Relaxed structures: I4/mmm In(110) on P6/mmm ZrB2(10-11)

4 cells of In(110) on 3 of ZrB2(10-11), with [1-1-1] along [1-10-1]; the film is strained by +0.5% and −4.2% in the plane and +4.1% along its normal. The learned potential PET-MAD placed the film on the substrate, for up to three pairs of terminations. DFT then relaxed up to 6 Å on each side of the interface, with the rest of the substrate held and the rest of the film rigid, and the same atoms of each slab alone.

The strained slab of I4/mmm In(110) alone (In20), relaxed in r2SCAN+rVV10:
20
Lattice="-4.7469 -4.4825 0 4.7469 -4.4825 0 0 0 23.04" pbc="T T F"
In -0.014 -7.081 6.73
In -2.388 -4.839 6.73
In 2.359 -4.839 6.73
In -0.014 -2.598 6.73
In -0.013 -4.841 9.136
In -2.387 -2.599 9.136
In 2.36 -2.599 9.136
In -0.013 -0.358 9.136
In -0.011 -7.08 11.519
In -2.385 -4.839 11.519
In 2.362 -4.839 11.519
In -0.011 -2.598 11.519
In -0.012 -4.845 13.904
In -2.386 -2.604 13.904
In 2.361 -2.604 13.904
In -0.012 -0.362 13.904
In -0.013 -7.084 16.31
In -2.386 -4.842 16.31
In 2.36 -4.842 16.31
In -0.013 -2.601 16.31
